Relaxed crystal structures

Ca5(AsO4)3Cl (P63), relaxed in r2SCAN:
{"group": "P6_3", "cell": {"a": 10.138, "c": 6.754}, "sites": [["Ca", "2b", "1/3", "2/3", 0], ["Ca", "2b", "1/3", "2/3", 0.4895], ["Ca", "6c", 0.0277, 0.2732, 0.7431], ["As", "6c", 0.0308, 0.6192, 0.7465], ["O", "6c", 0.0843, 0.7391, 0.5505], ["O", "6c", 0.0918, 0.7342, 0.9471], ["O", "6c", 0.1412, 0.5361, 0.7409], ["O", "6c", 0.1543, 0.5128, 0.2476], ["Cl", "2a", 0, 0, 0.3597]]}

CaY2BeO5 (P21/c), relaxed in r2SCAN:
{"group": "P2_1/c", "cell": {"a": 6.996, "b": 6.277, "c": 9.298, "beta": 92.05}, "sites": [["Ca", "4e", 0.2468, 0.589, 0.0225], ["Y", "4e", 0.0342, 0.0459, 0.1785], ["Y", "4e", 0.4934, 0.0947, 0.1676], ["Be", "4e", 0.7503, 0.7976, 0.1036], ["O", "4e", 0.7735, 0.0206, 0.0156], ["O", "4e", 0.546, 0.7182, 0.0583], ["O", "4e", 0.9496, 0.6794, 0.0945], ["O", "4e", 0.255, 0.3517, 0.2189], ["O", "4e", 0.7236, 0.3452, 0.2276]]}

Ca4SiN4 (P21/c), relaxed in r2SCAN:
{"group": "P2_1/c", "cell": {"a": 9.138, "b": 5.958, "c": 10.952, "beta": 116.29}, "sites": [["Ca", "4e", 0.0459, 0.0805, 0.3787], ["Ca", "4e", 0.149, 0.0776, 0.154], ["Ca", "4e", 0.3548, 0.6514, 0.2317], ["Ca", "4e", 0.4194, 0.244, 0.4563], ["Si", "4e", 0.233, 0.6464, 0.4516], ["N", "4e", 0.0941, 0.7458, 0.5114], ["N", "4e", 0.1626, 0.0684, 0.8256], ["N", "4e", 0.3001, 0.621, 0.8885], ["N", "4e", 0.3984, 0.5306, 0.6047]]}

Ca3AsP2 (P-62m), relaxed in r2SCAN:
{"group": "P-62m", "cell": {"a": 7.725, "c": 5.781}, "sites": [["Ca", "3f", 0.3182, 0, 0], ["Ca", "3g", 0.641, 0, 0.5], ["As", "2e", 0, 0, 0.2863], ["P", "4h", "1/3", "2/3", 0.2003]]}
